Relaxed crystal structures

CrReRuP (I-4), relaxed in r2SCAN:
{"group": "I-4", "cell": {"a": 9.408, "c": 4.726}, "sites": [["Re", "8g", 0.0745, 0.1105, 0.2319], ["Cr", "8g", 0.357, 0.0334, 0.9752], ["Ru", "8g", 0.1651, 0.2223, 0.7511], ["P", "8g", 0.2976, 0.048, 0.4883]]}

CrReRuP (I-4), no spin, relaxed in r2SCAN:
{"group": "I-4", "cell": {"a": 9.374, "c": 4.615}, "sites": [["Re", "8g", 0.0804, 0.1095, 0.2256], ["Cr", "8g", 0.3536, 0.0281, 0.9835], ["Ru", "8g", 0.1706, 0.2207, 0.7397], ["P", "8g", 0.3041, 0.0411, 0.4941]]}

VReRuP (I-4), relaxed in r2SCAN:
{"group": "I-4", "cell": {"a": 9.467, "c": 4.679}, "sites": [["Re", "8g", 0.0757, 0.1093, 0.2346], ["V", "8g", 0.3579, 0.0307, 0.9895], ["Ru", "8g", 0.1674, 0.2238, 0.7512], ["P", "8g", 0.2945, 0.046, 0.4975]]}

ReRuSiP (P21), relaxed in r2SCAN:
{"group": "P2_1", "cell": {"a": 4.537, "b": 4.775, "c": 5.018, "beta": 89.2}, "sites": [["Re", "2a", 0.1271, 0.132, 0.8774], ["Ru", "2a", 0.6255, 0.425, 0.6353], ["Si", "2a", 0.8446, 0.8739, 0.5601], ["P", "2a", 0.3448, 0.6891, 0.9414]]}

ReRuSiP (Pmc21), relaxed in r2SCAN:
{"group": "Pmc2_1", "cell": {"a": 3.045, "b": 6.324, "c": 5.648}, "sites": [["Re", "2a", 0, 0.9558, 0.005], ["Ru", "2b", 0.5, 0.5597, 1.0021], ["Si", "2a", 0, 0.3132, 0.1871], ["P", "2b", 0.5, 0.1968, 0.8244]]}

VReTcP (I-4), relaxed in r2SCAN:
{"group": "I-4", "cell": {"a": 9.516, "c": 4.689}, "sites": [["Re", "8g", 0.0744, 0.1096, 0.2374], ["V", "8g", 0.3589, 0.0313, 0.9918], ["Tc", "8g", 0.1644, 0.2275, 0.7559], ["P", "8g", 0.296, 0.0474, 0.5024]]}

WCrReP (I-42m), relaxed in r2SCAN:
{"group": "I-42m", "cell": {"a": 9.615, "c": 4.697}, "sites": [["W", "8f", 0.3518, 0, 0], ["Cr", "8i", 0.2052, 0.2052, 0.2671], ["Re", "8i", 0.0932, 0.0932, 0.7638], ["P", "8g", 0.2861, 0, 0.5]]}

ReTcCoP (I-4), relaxed in r2SCAN:
{"group": "I-4", "cell": {"a": 9.355, "c": 4.573}, "sites": [["Re", "8g", 0.0792, 0.1081, 0.2322], ["Tc", "8g", 0.3559, 0.0359, 0.9898], ["Co", "8g", 0.1718, 0.2147, 0.754], ["P", "8g", 0.2934, 0.0572, 0.4923]]}

VTcOsP (I-4), relaxed in r2SCAN:
{"group": "I-4", "cell": {"a": 9.429, "c": 4.726}, "sites": [["Os", "8g", 0.0809, 0.1121, 0.2294], ["V", "8g", 0.3559, 0.0252, 0.9892], ["Tc", "8g", 0.1714, 0.224, 0.7486], ["P", "8g", 0.2914, 0.0401, 0.4957]]}

VReTcP (I-4), relaxed in PBE:
{"group": "I-4", "cell": {"a": 9.568, "c": 4.714}, "sites": [["Tc", "8g", 0.0752, 0.1096, 0.2391], ["V", "8g", 0.3592, 0.0318, 0.9913], ["Re", "8g", 0.1658, 0.2252, 0.7574], ["P", "8g", 0.2967, 0.0467, 0.5008]]}

GdRuPO (P4/nmm), relaxed in PBE:
{"group": "P4/nmm", "origin": 2, "cell": {"a": 3.999, "c": 8.078}, "sites": [["Gd", "2c", 0.25, 0.25, 0.362], ["Ru", "2a", 0.75, 0.25, 0], ["P", "2c", 0.25, 0.25, 0.853], ["O", "2b", 0.75, 0.25, 0.5]]}
